Relaxed point defects in Fe2Co3Ge (P-3m1)

Each is one defect in a periodic cell, named by the atoms that it adds and removes. Nearby atoms may have rearranged, and its site needn't be the most stable one. Unless it was free, the lattice is the bulk crystal's, which may come from another functional.

One Fe vacancy (Co42Fe27Ge14, net moment 145.7 μB), relaxed in r2SCAN:
83
Lattice="-2.0125 -10.4571 0 10.0623 3.4857 0 -2.0125 3.4857 9.8888" pbc="T T T"
Fe 0 -6.971 0
Fe 4.026 -6.971 0
Fe 6.036 -3.487 0
Fe 0 -0.001 0.002
Fe 4.023 0 0
Fe 8.052 0 0
Co 0.003 -9.292 0.799
Co 2.012 -5.809 0.793
Co 6.035 -5.808 0.799
Co -0.001 -2.328 0.799
Co 4.024 -2.323 0.794
Co 8.049 -2.324 0.794
Co 6.037 1.162 0.793
Fe 0.001 -4.644 1.65
Fe 4.027 -4.649 1.65
Fe -2.012 -8.142 1.66
Fe 2.009 -8.134 1.653
Fe 2.005 -1.159 1.656
Fe 6.037 -1.163 1.65
Fe 8.058 2.328 1.659
Co 0.003 -6.976 2.446
Co 4.028 -6.966 2.446
Co 2.007 -3.486 2.448
Co 6.035 -3.492 2.447
Co 0 0 2.399
Co 4.021 0.005 2.447
Co 8.055 0 2.447
Ge 2.012 -5.809 3.3
Ge 6.092 -5.841 3.35
Ge 0 -2.261 3.347
Ge 4.03 -2.326 3.298
Ge 8.049 -2.318 3.3
Ge 1.958 1.131 3.349
Ge 6.032 1.158 3.299
Co -2.013 -8.078 4.102
Co 4.029 -4.651 4.113
Co 0 -4.643 4.112
Co 2.06 -1.189 4.1
Co 6.037 -1.162 4.12
Co 4.02 2.322 4.113
Co 8.002 2.295 4.101
Fe -0.008 -6.981 4.943
Fe -2.005 -3.476 4.946
Fe 2.008 -3.474 4.942
Fe 6.042 -3.497 4.947
Fe 4.012 0.002 4.946
Fe 6.05 3.484 4.943
Co -2.013 -5.814 5.776
Co 2.013 -5.809 5.769
Co 0.001 -2.379 5.787
Co 4.021 -2.321 5.776
Co 2.06 1.19 5.788
Co 6.042 1.163 5.775
Co 8.002 4.674 5.789
Ge -1.958 -1.131 6.54
Ge 1.958 -1.13 6.539
Ge 0 2.261 6.542
Ge 0.001 -4.653 6.589
Ge 4.02 -4.645 6.59
Ge 6.037 -1.162 6.589
Ge 4.03 2.328 6.59
Co -2.015 -3.481 7.443
Co 2.015 -3.48 7.442
Co 6.043 -3.486 7.441
Co 4.021 -0.005 7.443
Co 2.007 3.486 7.442
Co 6.041 3.481 7.442
Co 0 0 7.49
Fe -2.014 -5.813 8.239
Fe 0 -2.315 8.229
Fe 4.023 -2.322 8.239
Fe -2.005 1.159 8.233
Fe 2.004 1.158 8.23
Fe 6.04 1.163 8.236
Fe 4.026 4.648 8.239
Co 0.001 -4.647 9.095
Co -2.016 -1.165 9.09
Co 2.015 -1.164 9.09
Co 6.038 -1.162 9.095
Co 0.001 2.328 9.089
Co 4.025 2.324 9.095
Co 6.038 5.809 9.095
Fe 0 0.001 9.886

One Ge vacancy (Co42Fe28Ge13, net moment 151.7 μB), relaxed in r2SCAN:
83
Lattice="-2.0125 -10.4571 0 10.0623 3.4857 0 -2.0125 3.4857 9.8888" pbc="T T T"
Co -0.004 -9.293 0.792
Co 2.016 -5.807 0.781
Co 6.043 -5.81 0.794
Co 0 -2.328 0.779
Co 4.021 -2.321 0.78
Co 8.048 -2.329 0.796
Co 6.036 1.16 0.784
Fe 2.016 -8.133 1.64
Fe 0 -4.647 1.639
Fe 4.026 -4.648 1.638
Fe 2.013 -1.162 1.635
Fe 6.032 -1.159 1.641
Fe 8.05 2.317 1.64
Fe -2.012 -8.135 1.717
Co 0.018 -6.963 2.426
Co 4.044 -6.963 2.443
Co 2.013 -3.486 2.435
Co 6.021 -3.475 2.426
Co -0.002 -0.021 2.423
Co 4.006 0.011 2.442
Co 8.048 -0.023 2.445
Ge -2.01 -5.898 3.321
Ge 2.01 -5.815 3.293
Ge 6.112 -5.764 3.319
Ge -0.003 -2.321 3.29
Ge 4.03 -2.323 3.292
Ge 1.935 1.202 3.317
Ge 6.036 1.161 3.291
Co -0.008 -4.657 4.109
Co 4.036 -4.65 4.108
Co 2.008 -1.151 4.107
Co 6.055 -1.177 4.109
Co 4.003 2.315 4.108
Co 8.053 2.345 4.107
Fe -0.126 -7.044 4.937
Fe 6.163 -3.558 4.937
Fe 2.013 -3.486 4.928
Fe 4.039 -0.017 4.928
Fe 8.056 0.02 4.929
Fe 0 0.145 4.934
Fe 6.016 3.48 4.928
Co 0.006 -2.294 5.748
Co -2.01 -5.764 5.781
Co 1.983 -5.82 5.75
Co 4.049 -2.344 5.751
Co 2.05 1.136 5.777
Co 6.037 1.16 5.76
Co 8.009 4.626 5.778
Co 0 2.323 6.474
Ge 4.015 -4.65 6.577
Ge 0.003 -4.636 6.578
Ge 2.021 -1.17 6.576
Ge 6.035 -1.164 6.585
Ge 4.024 2.325 6.581
Ge 8.052 2.321 6.579
Co -2.014 -3.481 7.435
Co 2.014 -3.486 7.43
Co 6.05 -3.494 7.42
Co 0.001 0.014 7.417
Co 4.03 -0.005 7.434
Co 1.998 3.481 7.421
Co 6.032 3.482 7.434
Fe -2.015 -5.833 8.218
Fe 0 -2.32 8.226
Fe 4.032 -2.325 8.234
Fe -1.991 1.173 8.21
Fe 1.989 1.176 8.21
Fe 6.036 1.159 8.241
Fe 4.022 4.645 8.228
Co 0.001 -4.646 9.083
Co -2.012 -1.163 9.083
Co 2.014 -1.161 9.081
Co 6.038 -1.164 9.107
Co -0.001 2.324 9.059
Co 4.021 2.324 9.085
Co 6.039 5.806 9.083
Fe -4.02 -6.975 9.87
Fe -2.013 -3.49 9.879
Fe 2.019 -3.484 9.882
Fe 0.001 0.006 9.865
Fe 4.022 0.001 9.879
Fe 2.001 3.487 9.872
Fe 6.039 3.48 9.881
